Relaxed point defects in PdCu2Al3 (P-3m1)

Each is one defect in a periodic cell, named by the atoms that it adds and removes. Nearby atoms may have rearranged, and its site needn't be the most stable one. Unless it was free, the lattice is the bulk crystal's, which may come from another functional.

One Cu vacancy (Al36Cu23Pd12), relaxed in r2SCAN:
71
Lattice="8.4559 0 -5.1723 -4.228 7.3231 -5.1723 4.228 7.3231 5.1723" pbc="T T T"
Al 4.227 7.395 -7.779
Cu 4.228 4.915 -6.92
Cu 2.114 8.544 -6.906
Cu 6.342 8.543 -6.906
Al 2.103 6.104 -6.058
Al 6.34 6.102 -6.064
Al 4.228 9.764 -6.128
Pd 6.327 3.667 -5.177
Pd -0.022 7.338 -5.164
Pd 4.217 7.336 -5.178
Pd 8.453 7.297 -5.164
Pd 2.131 10.988 -5.178
Pd 6.336 10.968 -5.178
Al 6.41 1.259 -4.264
Al 8.455 4.804 -4.264
Al -0.009 4.886 -4.277
Al 4.222 4.893 -4.298
Al 2.104 8.549 -4.281
Al 6.343 8.532 -4.281
Al -2.181 8.584 -4.264
Al 4.237 12.211 -4.281
Al 8.449 12.194 -4.298
Cu 4.256 2.449 -3.454
Cu -2.135 6.123 -3.454
Cu 4.228 9.764 -3.465
Cu 2.115 6.104 -3.446
Cu 6.357 6.083 -3.443
Cu -0.025 9.761 -3.443
Cu 8.454 9.764 -3.446
Cu 6.351 13.449 -3.443
Al 4.218 0.004 -2.583
Al 6.404 3.626 -2.607
Al 10.508 3.625 -2.607
Al -2.116 3.676 -2.59
Al 2.128 3.656 -2.59
Al 0.001 7.312 -2.583
Al 4.239 7.319 -2.592
Al 8.465 7.33 -2.583
Al 2.105 10.977 -2.592
Al 6.34 10.996 -2.592
Cu 2.087 1.22 -1.71
Cu 0.014 4.859 -1.71
Cu 4.257 4.866 -1.748
Cu 8.457 4.882 -1.734
Cu 2.125 8.536 -1.727
Cu 6.343 8.557 -1.727
Cu 10.583 8.567 -1.71
Cu -0.029 12.189 -1.748
Cu 4.216 12.199 -1.727
Al 4.229 2.443 -0.892
Al 2.126 6.103 -0.894
Al 6.349 6.112 -0.886
Al 10.571 6.101 -0.892
Al 0.005 9.753 -0.886
Al 4.228 9.764 -0.884
Al 8.45 9.774 -0.894
Al 2.108 13.415 -0.894
Al 0 2.441 -0.8
Pd 2.126 3.672 -0.005
Pd 4.236 7.332 -0.003
Pd 8.48 7.334 0.008
Pd 2.118 10.974 -0.003
Pd 6.331 10.987 -0.003
Pd 0.003 14.631 -0.005
Al 4.241 4.882 0.874
Al 2.115 8.534 0.895
Al 6.35 8.549 0.895
Cu 2.107 6.074 1.719
Cu 6.343 6.101 1.726
Cu 4.228 9.764 1.77
Al 4.216 7.314 2.583
